Relaxed structures from a DFT study of an O vacancy near the interface of amorphous Al2O3 on amorphous In3GaZn2O8

They can include metastable forms and reference structures, such as a clean host or a free molecule. Learned potentials proposed many of the starting structures, and made any amorphous part.

A reaction's end (Al52Ga10HIn30O157Zn20, charge +1), relaxed in r2SCAN:
270
Lattice="11 0 0 0 11 0 0 0 26.1985" pbc="T T T"
O 0.336 10.06 0.216
O 7.518 9.475 0.285
In 8.254 3.54 0.385
O 5.403 7.139 0.356
Zn 3.622 0.346 0.744
In 2.514 3.755 0.712
Zn 6.917 0.269 0.785
O 9.127 5.249 1.012
Ga 5.688 5.311 0.995
O 6.018 3.287 1.13
In 3.414 7.464 1.111
O 1.289 7.729 1.147
In 9.384 9.118 1.113
O 3.828 5.239 1.427
In 0.033 6.036 1.455
O 9.172 2.251 1.694
Zn 0.039 2.368 1.652
O 3.272 9.682 1.717
O 3.299 2.033 1.904
Zn 1.339 9.741 1.969
O 0.992 3.957 2.288
O 5.84 0.161 2.388
O 9.449 7.498 2.425
O 0.871 0.773 2.586
O 8.863 10.539 2.583
Zn 8.405 5.748 2.748
O 6.467 5.762 2.69
In 5.355 2.165 2.764
O 3.924 7.291 3.152
Zn 4.163 5.224 3.427
Ga 2.353 1.543 3.479
Zn 8.878 2.745 3.525
Ga 10.323 0.075 3.565
O 0.57 6.51 3.621
O 0.254 9.431 3.641
In 4.261 9.466 3.575
O 7.167 1.986 3.927
O 9.422 4.532 4.01
Ga 10.198 7.738 4.14
In 7.259 10.73 4.138
O 4.738 3.546 4.174
O 6.152 8.954 4.164
O 3.549 0.369 4.282
In 0.648 4.434 4.331
Zn 2.312 7.124 4.309
O 10.056 1.535 4.6
In 6.418 6.935 4.595
O 2.672 5.294 4.816
O 1.786 2.588 4.885
O 8.537 7.157 5.02
O 2.955 8.715 5.232
Zn 1.191 9.489 5.391
O 8.872 10.186 5.542
In 6.315 2.896 5.62
O 6.844 5.021 5.661
O 10.851 8.105 5.913
O 6.348 0.501 5.976
Zn 4.314 0.523 6.053
In 8.955 5.01 6.068
In 3.139 3.92 6.215
O 0.112 4.855 6.311
O 5.168 6.966 6.287
In 9.164 1.067 6.466
Zn 1.19 1.594 6.517
O 4.517 2.402 6.601
O 8.136 2.975 6.734
In 8.886 8.438 6.864
O 1.2 10.665 6.865
Zn 0.389 6.577 7.087
In 3.888 8.279 7.152
Zn 5.867 5.495 7.318
O 10.629 1.979 7.519
O 4.294 10.326 7.62
O 2.129 2.844 7.73
O 9.366 6.443 7.655
O 1.794 7.772 7.877
O 7.177 8.757 8.019
In 6.427 10.769 8.003
O 4.176 4.737 8.077
Ga 0.943 9.484 8.223
O 8.361 0.556 8.361
In 3.999 2.558 8.704
In 7.786 2.776 8.843
O 10.182 9.169 8.791
O 5.95 1.722 8.897
O 6.838 4.825 8.904
In 0.392 3.026 9.096
Zn 8.644 5.602 9.249
O 4.37 8.063 9.268
O 9.454 3.852 9.686
Zn 2.302 7.511 9.825
O 1.812 9.669 9.849
In 3.945 10.136 9.887
O 3.241 1.107 10.024
In 6.573 8.194 9.968
In 9.28 0.056 10.141
In 4.848 5.197 10.059
O 6.066 10.245 10.204
Ga 10.174 8.044 10.335
O 10.838 1.362 10.398
O 1.866 3.719 10.378
O 8.517 7.2 10.409
O 0.548 6.897 10.601
Zn 1.471 0.436 10.685
O 4.655 3.244 10.717
Zn 5.978 1.637 10.915
O 7.967 1.649 10.856
O 3.223 6.303 11.06
O 6.029 6.487 11.167
O 9.876 9.511 11.51
Ga 3.02 2.708 11.557
In 9.277 2.912 11.817
In 1.458 5.289 11.82
O 3.727 9.542 12.024
Zn 7.903 6.337 12.12
O 2.103 1.259 12.343
In 4.486 7.485 12.298
O 10.872 3.986 12.391
O 7.968 4.479 12.565
O 6.265 8.588 12.611
O 5.3 1.243 12.68
Zn 5.53 10.36 12.748
O 2.908 4.043 12.84
O 10.024 1.394 13.311
Ga 9.943 8.948 13.284
O 8.722 7.542 13.468
Ga 0.84 1.425 13.622
O 0.648 8.392 13.74
In 2.477 9.5 13.684
O 0.928 5.66 13.985
O 3.409 7.553 14.019
Al 10.975 4.217 14.112
Ga 5.875 2.053 14.201
O 5.681 3.898 14.24
Al 7.544 4.184 14.251
Zn 3.834 4.47 14.36
O 7.687 2.39 14.491
In 7.142 8.488 14.52
O 6.358 10.432 14.637
O 1.324 10.964 14.642
O 0.945 2.888 14.735
O 9.427 9.908 14.808
Al 0.781 7.077 14.93
O 9.462 4.482 14.981
In 9.139 1.054 15.208
O 7.291 5.678 15.313
O 10.23 7.228 15.838
O 3.055 9.38 15.783
O 5.226 1.538 15.926
O 4.042 5.745 15.902
Al 8.984 5.948 15.906
Al 3.635 7.623 15.86
O 5.612 7.649 15.891
Al 6.145 0.033 16.249
O 1.927 6.866 16.227
O 3.005 3.508 16.321
Al 5.772 5.803 16.331
Al 9.776 8.931 16.282
Al 1.8 10.518 16.338
Al 1.241 2.636 16.477
O 8.085 8.416 16.564
O 10.395 2.042 16.693
Al 2.401 5.194 16.741
O 7.817 0.355 16.796
O 2.029 1.146 16.964
Al 4.527 2.824 16.972
O 0.256 9.703 17.007
O 0.675 4.28 17.107
O 5.733 4.137 17.195
Al 9.785 3.549 17.405
Al 6.527 8.236 17.4
O 5.513 9.822 17.366
O 8.884 5.118 17.479
O 8.025 2.831 17.846
O 6.615 6.37 17.907
O 3.881 7.75 17.905
Al 7.269 4.416 18.059
Al 4.088 9.429 18.32
O 2.568 10.254 18.277
Al 7.901 1.173 18.351
O 4.205 2.003 18.494
O 2.581 5.33 18.506
Al 2.522 1.127 18.798
Al 0.804 9.63 18.76
O 1.448 2.587 18.966
Al 1.133 4.377 19.097
Al 2.775 6.985 19.05
O 6.918 8.505 19.14
O 6.455 0.53 19.224
O 10.149 3.469 19.196
O 1.34 7.992 19.219
O 0.037 5.739 19.448
O 10.145 9.118 19.413
O 9.254 0.837 19.453
O 0.791 0.261 19.601
Al 10.839 1.852 19.579
Al 7.248 6.789 19.588
O 7.512 4.758 19.818
Al 10.66 7.427 19.913
Al 5.087 1.544 19.988
Al 9.448 5.022 19.965
O 8.931 6.795 20.014
O 4.573 9.495 20.092
Al 6.386 9.804 20.184
Al 9.197 10.272 20.356
O 3.478 0.81 20.509
O 3.488 6.805 20.686
O 6.002 6.452 20.827
O 5.822 3.027 20.878
O 1.774 4.37 20.968
Al 6.203 4.749 21.203
H 6.936 0.43 21.274
O 0.316 1.935 21.34
Al 0.763 0.211 21.493
O 1.833 9.788 21.477
Al 3.575 10.234 21.475
O 6.012 0.685 21.56
O 0.085 7.407 21.643
O 9.834 4.632 21.652
Al 2.892 5.514 21.716
Al 4.923 7.576 21.692
O 10.179 10.495 21.811
O 6.214 8.893 21.874
Al 1.281 3.125 22.115
Al 6.507 2.228 22.323
O 4.287 4.625 22.337
Al 1.576 8.171 22.393
Al 0.082 5.774 22.541
O 3.558 8.552 22.543
Al 7.629 9.636 22.58
O 8.181 2.379 22.79
O 7.147 4.853 22.777
O 1.87 6.388 22.863
O 2.669 2.414 23.015
Al 8.86 4.214 23.083
O 4.03 10.995 23.157
O 0.977 0.376 23.402
O 0.626 4.111 23.386
O 5.094 6.829 23.473
O 8.954 8.881 23.473
Al 10.396 10.006 23.488
Al 4 3.418 23.572
O 5.508 2.478 23.715
O 9.713 5.918 23.726
O 7.168 10.992 23.716
Al 2.63 0.822 23.811
O 0.682 8.808 23.876
Al 6.425 5.842 24.105
Al 4.064 8.102 24.192
Al 8.409 1.333 24.258
Al 5.438 10.907 24.28
Al 9.161 7.384 24.44
O 9.825 0.329 24.625
O 9.353 3.488 24.697
O 7.445 7.137 24.804
O 5.32 9.211 24.81
Al 0.081 3.842 25.026
O 3.896 3.402 25.338
O 2.756 8.029 25.318
Al 0.538 0.594 25.384
O 6.34 4.668 25.426
O 2.358 0.523 25.488
O 7.413 1.838 25.643
Al 5.632 2.686 25.596
Al 0.952 8.399 25.638
O 5.156 0.838 25.779
O 10.186 7.777 25.808
Al 6.484 8.278 25.79
O 0.519 2.319 25.885
O 0.97 4.987 26.018

A reaction's end (Al52Ga10HIn30O157Zn20, charge +1), relaxed in r2SCAN:
270
Lattice="11 0 0 0 11 0 0 0 26.1985" pbc="T T T"
O 7.547 9.476 0.237
O 0.343 10.055 0.212
In 8.218 3.533 0.429
O 5.508 7.166 0.548
In 2.559 3.742 0.647
Zn 6.959 0.246 0.814
Zn 3.621 0.339 0.783
O 9.219 5.201 0.988
Ga 5.721 5.285 1.037
O 5.989 3.208 1.15
In 3.462 7.462 1.095
O 1.327 7.719 1.138
In 9.395 9.102 1.096
O 3.852 5.222 1.408
In 0.099 6.018 1.444
Zn 0.045 2.425 1.647
O 9.178 2.244 1.711
O 3.278 9.671 1.734
O 3.296 2.04 1.905
Zn 1.346 9.716 1.967
O 1.036 3.986 2.271
O 5.855 0.123 2.411
O 9.463 7.486 2.411
O 0.866 0.791 2.561
O 8.857 10.527 2.565
O 6.529 5.668 2.725
Zn 8.461 5.734 2.716
In 5.339 2.126 2.793
O 3.936 7.263 3.157
Zn 4.126 5.194 3.418
Ga 10.327 0.089 3.518
Ga 2.345 1.544 3.471
Zn 8.872 2.733 3.543
O 0.579 6.514 3.619
O 0.249 9.438 3.629
In 4.282 9.454 3.575
O 7.165 1.97 3.939
O 9.444 4.514 4.008
Ga 10.2 7.734 4.131
In 7.264 10.706 4.15
O 4.722 3.535 4.191
O 6.161 8.925 4.184
O 3.561 0.377 4.265
In 0.653 4.436 4.326
Zn 2.321 7.124 4.302
O 10.05 1.509 4.603
In 6.422 6.895 4.577
O 2.662 5.291 4.824
O 1.776 2.583 4.882
O 8.545 7.136 5.012
O 2.953 8.723 5.223
Zn 1.185 9.492 5.379
In 6.315 2.885 5.627
O 8.853 10.168 5.562
O 6.852 5.004 5.675
O 10.852 8.103 5.904
Zn 4.308 0.509 6.047
O 6.34 0.49 5.979
In 8.961 5.001 6.063
In 3.143 3.905 6.205
O 0.111 4.85 6.311
O 5.158 6.941 6.271
In 9.167 1.048 6.473
Zn 1.183 1.594 6.518
O 4.515 2.386 6.607
O 8.137 2.958 6.739
In 8.881 8.42 6.854
O 1.19 10.663 6.861
Zn 0.391 6.574 7.076
In 3.889 8.264 7.135
Zn 5.866 5.488 7.318
O 10.622 1.984 7.518
O 4.293 10.31 7.613
O 2.124 2.844 7.733
O 9.366 6.436 7.657
O 1.79 7.767 7.872
O 7.166 8.743 7.998
In 6.428 10.761 7.999
O 4.173 4.728 8.076
Ga 0.936 9.478 8.216
O 8.358 0.552 8.374
In 3.998 2.553 8.7
In 7.781 2.774 8.842
O 10.178 9.164 8.791
O 5.947 1.715 8.903
O 6.831 4.826 8.912
In 0.383 3.029 9.095
Zn 8.638 5.604 9.251
O 4.369 8.041 9.252
O 9.444 3.855 9.7
Zn 2.288 7.511 9.82
O 1.812 9.662 9.841
In 6.562 8.174 9.931
In 3.946 10.122 9.869
O 3.252 1.093 10.007
In 4.829 5.208 10.052
In 9.276 0.07 10.159
O 6.065 10.221 10.202
Ga 10.161 8.052 10.336
O 10.847 1.359 10.392
O 1.84 3.741 10.387
O 8.506 7.203 10.415
O 0.535 6.908 10.615
Zn 1.486 0.445 10.659
O 4.639 3.253 10.719
Zn 5.96 1.63 10.909
O 7.954 1.665 10.863
O 3.206 6.314 11.065
O 6.016 6.494 11.165
O 9.861 9.516 11.517
Ga 3.006 2.747 11.558
In 9.237 2.949 11.83
In 1.429 5.309 11.833
O 3.72 9.543 12.015
Zn 7.876 6.377 12.14
O 2.103 1.289 12.321
In 4.477 7.487 12.3
O 10.838 4.011 12.414
O 7.97 4.527 12.619
O 5.306 1.236 12.677
O 6.247 8.575 12.662
O 2.895 4.08 12.845
Zn 5.521 10.351 12.757
O 9.998 1.403 13.287
Ga 9.92 8.96 13.292
O 8.703 7.559 13.499
Ga 0.814 1.448 13.571
In 2.457 9.495 13.663
O 0.625 8.4 13.753
O 0.897 5.674 14.013
O 3.403 7.574 14.028
Al 10.946 4.232 14.136
Ga 5.882 2.047 14.192
O 5.671 3.895 14.256
Al 7.513 4.207 14.289
Zn 3.843 4.499 14.354
O 7.688 2.409 14.48
In 7.122 8.506 14.564
O 1.296 10.978 14.586
O 0.929 2.891 14.71
O 6.322 10.447 14.662
O 9.402 9.922 14.815
Al 0.746 7.094 14.95
O 9.465 4.473 15.083
In 9.129 1.064 15.195
O 7.283 5.703 15.36
O 3.021 9.402 15.788
O 5.238 1.573 15.926
O 4.043 5.775 15.903
O 10.204 7.257 15.872
Al 3.619 7.646 15.867
O 5.603 7.698 15.949
Al 8.971 5.969 15.965
O 1.906 6.873 16.234
Al 6.12 0.054 16.275
O 3.013 3.524 16.28
Al 9.745 8.961 16.305
Al 1.766 10.554 16.271
Al 1.229 2.63 16.441
Al 5.766 5.874 16.388
O 8.06 8.473 16.61
O 10.399 2.032 16.678
Al 2.388 5.189 16.701
O 7.806 0.379 16.784
O 2.094 1.164 16.888
Al 4.561 2.892 16.934
O 0.251 9.748 16.965
O 0.666 4.263 17.082
O 5.738 4.207 17.217
Al 9.777 3.568 17.359
O 5.452 9.862 17.407
O 8.89 5.164 17.55
Al 6.525 8.303 17.485
O 8.027 2.882 17.787
O 3.81 7.767 17.877
O 6.608 6.445 17.97
Al 7.265 4.456 18.104
Al 7.873 1.234 18.318
Al 4.014 9.43 18.329
O 2.511 10.318 18.329
O 4.258 2.08 18.464
O 2.545 5.289 18.463
Al 2.647 1.206 18.687
Al 0.791 9.604 18.696
O 1.419 2.497 18.923
Al 2.682 6.954 18.963
Al 1.092 4.345 19.076
O 6.462 0.579 19.17
O 10.182 3.479 19.171
O 1.298 7.996 19.185
O 6.874 8.601 19.241
O 10.068 9.028 19.256
O 9.196 0.944 19.446
O 0.024 5.739 19.44
Al 10.831 1.857 19.592
O 0.466 0.083 19.715
Al 7.208 6.841 19.678
O 7.478 4.733 19.861
Al 9.414 5.022 19.948
Al 10.627 7.41 19.91
Al 5.096 1.55 19.994
O 8.901 6.787 20.064
O 4.506 9.371 20.126
Al 9.618 10.408 20.199
Al 6.327 10.008 20.258
O 3.394 0.864 20.39
O 3.414 6.8 20.564
O 5.921 6.419 20.85
O 1.806 4.338 20.919
O 5.914 2.852 20.972
H 8.01 10.194 21.029
O 0.373 1.914 21.334
Al 6.131 4.659 21.299
Al 4.822 7.784 21.27
O 5.651 0.37 21.393
Al 3.704 10.431 21.496
Al 0.804 0.197 21.591
O 9.839 4.63 21.629
O 0.108 7.437 21.628
O 1.961 9.854 21.56
Al 2.93 5.511 21.655
O 6.266 8.831 21.829
O 10.204 10.448 21.853
Al 1.334 3.121 22.101
O 4.343 4.57 22.199
Al 6.52 1.722 22.309
Al 1.638 8.18 22.388
Al 0.096 5.766 22.526
O 3.644 8.416 22.527
O 8.173 2.316 22.703
Al 7.532 9.588 22.703
O 7.161 4.871 22.815
O 1.887 6.36 22.807
O 2.72 2.411 22.996
Al 8.811 4.138 22.988
O 3.954 10.954 23.273
O 0.64 4.088 23.357
O 7.038 0.096 23.537
O 0.967 0.418 23.47
Al 4.112 3.384 23.498
O 8.912 8.875 23.508
Al 10.362 9.983 23.535
O 5.557 2.366 23.681
O 9.771 5.872 23.758
Al 2.615 0.87 23.89
O 4.978 6.515 23.934
O 0.688 8.807 23.866
Al 6.482 5.771 24.207
Al 4.112 7.97 24.173
Al 8.573 1.574 24.292
Al 5.395 10.861 24.327
Al 9.192 7.342 24.454
O 9.798 0.331 24.639
O 9.336 3.367 24.612
O 5.397 9.134 24.745
O 7.497 7.094 24.854
Al 0.061 3.862 24.988
O 3.974 3.389 25.28
O 2.794 8.083 25.317
Al 0.518 0.609 25.411
O 6.51 4.601 25.538
O 2.337 0.612 25.567
O 7.437 1.807 25.646
Al 5.663 2.61 25.59
Al 0.991 8.402 25.629
O 5.172 0.779 25.825
O 10.225 7.772 25.8
Al 6.511 8.231 25.811
O 0.457 2.342 25.876
O 1.005 4.973 25.977

A reaction's end (Al52Ga10HIn30O157Zn20, charge +1), relaxed in r2SCAN:
270
Lattice="11 0 0 0 11 0 0 0 26.1985" pbc="T T T"
O 7.544 9.504 0.224
O 0.339 10.082 0.203
In 8.213 3.555 0.447
O 5.525 7.183 0.547
In 2.561 3.768 0.642
Zn 6.951 0.268 0.806
Zn 3.606 0.36 0.757
O 9.223 5.214 1.009
Ga 5.726 5.311 1.047
O 5.986 3.225 1.149
In 3.465 7.484 1.074
O 1.321 7.748 1.128
In 9.388 9.116 1.082
O 3.855 5.243 1.408
In 0.099 6.045 1.438
Zn 0.046 2.453 1.649
O 9.181 2.254 1.713
O 3.277 9.694 1.716
O 3.295 2.051 1.897
Zn 1.343 9.721 1.96
O 1.043 4.009 2.264
O 5.86 0.133 2.413
O 9.467 7.507 2.409
O 0.866 0.81 2.553
O 8.861 10.531 2.569
O 6.531 5.682 2.737
Zn 8.467 5.753 2.734
In 5.339 2.136 2.79
O 3.924 7.285 3.141
Zn 4.126 5.208 3.418
Ga 10.335 0.102 3.509
Ga 2.348 1.552 3.467
Zn 8.875 2.734 3.55
O 0.581 6.528 3.616
O 0.26 9.454 3.636
In 4.282 9.464 3.562
O 7.164 1.976 3.943
O 9.448 4.516 4.013
Ga 10.204 7.751 4.132
O 4.722 3.543 4.191
O 6.157 8.932 4.187
In 7.268 10.71 4.152
O 3.56 0.383 4.264
In 0.658 4.451 4.321
Zn 2.323 7.137 4.3
O 10.047 1.506 4.612
In 6.427 6.905 4.589
O 2.667 5.302 4.827
O 1.775 2.59 4.879
O 8.552 7.14 5.011
O 2.96 8.729 5.229
Zn 1.192 9.501 5.387
In 6.315 2.887 5.632
O 8.845 10.164 5.578
O 6.858 5.006 5.681
O 10.856 8.109 5.909
Zn 4.314 0.503 6.047
O 6.345 0.49 5.989
In 8.967 4.994 6.069
In 3.142 3.906 6.206
O 0.119 4.853 6.31
O 5.163 6.941 6.28
In 9.161 1.042 6.483
Zn 1.18 1.599 6.517
O 4.513 2.382 6.606
O 8.133 2.955 6.752
In 8.884 8.416 6.864
O 1.187 10.666 6.875
Zn 0.395 6.575 7.075
In 3.889 8.261 7.142
Zn 5.869 5.484 7.325
O 10.617 1.994 7.515
O 4.296 10.308 7.622
O 2.124 2.844 7.738
O 9.367 6.429 7.662
O 1.791 7.761 7.883
O 7.169 8.739 8.012
In 6.431 10.756 8.01
O 4.175 4.72 8.077
Ga 0.933 9.472 8.224
O 8.362 0.551 8.395
In 3.999 2.539 8.699
O 10.178 9.147 8.799
O 5.949 1.709 8.917
In 7.785 2.77 8.86
O 6.832 4.819 8.921
In 0.377 3.018 9.101
Zn 8.64 5.596 9.257
O 4.368 8.03 9.261
O 9.446 3.851 9.729
Zn 2.28 7.492 9.834
In 6.56 8.163 9.942
O 1.807 9.653 9.851
In 3.94 10.116 9.874
O 3.236 1.091 10.016
In 4.821 5.198 10.054
In 9.261 0.064 10.188
O 6.062 10.211 10.214
Ga 10.161 8.038 10.345
O 10.836 1.352 10.405
O 1.806 3.723 10.416
O 8.504 7.188 10.428
O 0.533 6.894 10.645
Zn 1.47 0.425 10.678
O 4.627 3.244 10.719
Zn 5.961 1.647 10.927
O 7.956 1.672 10.894
O 3.199 6.288 11.073
O 6.017 6.474 11.174
O 9.857 9.5 11.529
Ga 2.993 2.715 11.553
In 9.262 2.94 11.865
In 1.423 5.287 11.875
O 3.721 9.516 12.008
Zn 7.878 6.354 12.152
O 2.1 1.256 12.337
In 4.479 7.463 12.303
O 10.817 4.037 12.513
O 5.298 1.214 12.684
O 7.984 4.516 12.673
O 6.248 8.567 12.661
Zn 5.518 10.335 12.732
O 2.88 4.034 12.85
O 10.025 1.391 13.311
Ga 9.928 8.927 13.299
O 8.7 7.533 13.514
Ga 0.845 1.418 13.624
O 0.627 8.35 13.748
In 2.457 9.465 13.652
O 3.391 7.535 14.013
O 0.966 5.621 14.108
Ga 5.878 1.976 14.225
Al 10.986 4.196 14.243
O 5.63 3.831 14.259
Al 7.425 4.16 14.294
Zn 3.795 4.412 14.388
O 7.685 2.383 14.498
In 7.136 8.527 14.555
O 1.298 10.921 14.601
O 6.329 10.462 14.671
O 0.949 2.832 14.786
O 9.396 9.897 14.812
Al 0.765 7.077 14.981
In 9.167 1.061 15.213
O 9.544 4.414 15.279
O 7.285 5.628 15.385
Al 3.636 7.628 15.847
O 3.07 9.38 15.751
O 4.03 5.752 15.884
O 10.214 7.24 15.878
O 5.617 7.666 15.916
O 5.246 1.546 15.971
Al 8.957 5.977 16.008
Al 6.155 0.046 16.301
O 3.01 3.502 16.304
O 1.926 6.902 16.273
Al 9.76 8.948 16.3
Al 1.807 10.501 16.288
Al 5.742 5.832 16.38
Al 1.247 2.605 16.555
O 8.078 8.415 16.609
O 10.404 2.017 16.744
Al 2.373 5.181 16.686
O 7.854 0.351 16.783
O 2.083 1.104 16.915
Al 4.527 2.843 16.988
O 0.664 4.31 17.042
O 0.258 9.722 16.968
O 5.705 4.175 17.24
Al 9.784 3.636 17.253
O 5.51 9.833 17.421
Al 6.529 8.256 17.461
O 8.867 5.215 17.619
O 8.042 2.9 17.732
O 3.861 7.737 17.88
O 6.57 6.425 17.953
Al 7.247 4.434 18.097
Al 7.958 1.261 18.285
Al 4.079 9.391 18.339
O 2.583 10.231 18.285
O 2.54 5.296 18.446
O 4.188 2.029 18.5
Al 0.78 9.65 18.714
Al 2.526 1.111 18.756
O 1.428 2.583 18.805
Al 2.641 6.969 18.901
Al 1.075 4.379 19.049
O 6.484 0.667 19.101
O 10.172 3.506 19.12
O 1.272 8.016 19.159
O 6.872 8.57 19.232
O 9.261 0.882 19.423
O 0.023 5.78 19.427
O 10.104 9.142 19.356
Al 10.839 1.871 19.501
O 0.785 0.26 19.551
Al 7.197 6.795 19.634
O 7.428 4.752 19.856
Al 9.419 5.041 19.888
Al 10.615 7.458 19.9
Al 5.067 1.546 19.994
O 8.886 6.813 20.035
Al 6.469 10.118 20.112
O 4.608 9.344 20.16
Al 9.228 10.32 20.328
O 3.397 0.827 20.444
O 3.372 6.804 20.521
O 1.778 4.351 20.9
O 5.917 6.454 20.859
O 5.893 2.83 20.988
Al 4.738 7.77 21.195
O 0.374 1.946 21.259
Al 6.104 4.65 21.305
Al 0.835 0.222 21.44
O 5.706 0.301 21.363
O 1.95 9.822 21.506
Al 3.708 10.385 21.511
O 9.813 4.662 21.591
Al 2.899 5.515 21.622
O 0.075 7.455 21.62
O 10.238 10.509 21.765
Al 1.3 3.135 22.081
H 6.815 7.718 22.134
O 6.369 8.581 22.133
O 4.329 4.593 22.169
Al 6.525 1.71 22.326
Al 1.595 8.194 22.365
Al 0.068 5.79 22.491
O 3.676 8.451 22.499
Al 7.67 9.783 22.535
O 8.168 2.36 22.706
O 7.141 4.914 22.809
O 1.877 6.387 22.774
O 2.699 2.45 22.99
Al 8.804 4.192 22.974
O 0.606 4.116 23.334
O 3.965 10.979 23.255
O 0.971 0.422 23.389
O 7.009 0.14 23.522
Al 4.101 3.412 23.488
O 8.954 8.983 23.471
Al 10.434 10.083 23.468
O 5.55 2.405 23.672
O 9.738 5.933 23.712
Al 2.601 0.885 23.841
O 0.695 8.839 23.846
O 4.962 6.515 23.949
Al 6.479 5.794 24.228
Al 4.104 7.98 24.163
Al 8.6 1.65 24.299
Al 5.392 10.864 24.336
Al 9.193 7.433 24.396
O 9.828 0.404 24.608
O 9.334 3.423 24.613
O 7.495 7.152 24.803
O 5.333 9.159 24.797
Al 0.065 3.892 24.982
O 3.975 3.424 25.273
O 2.774 8.075 25.295
Al 0.518 0.64 25.418
O 2.331 0.627 25.522
O 7.443 1.839 25.64
Al 5.661 2.634 25.582
O 6.526 4.631 25.553
Al 0.979 8.425 25.61
O 5.171 0.808 25.821
O 10.216 7.798 25.777
Al 6.505 8.263 25.791
O 0.467 2.375 25.874
O 1.008 5.004 25.967
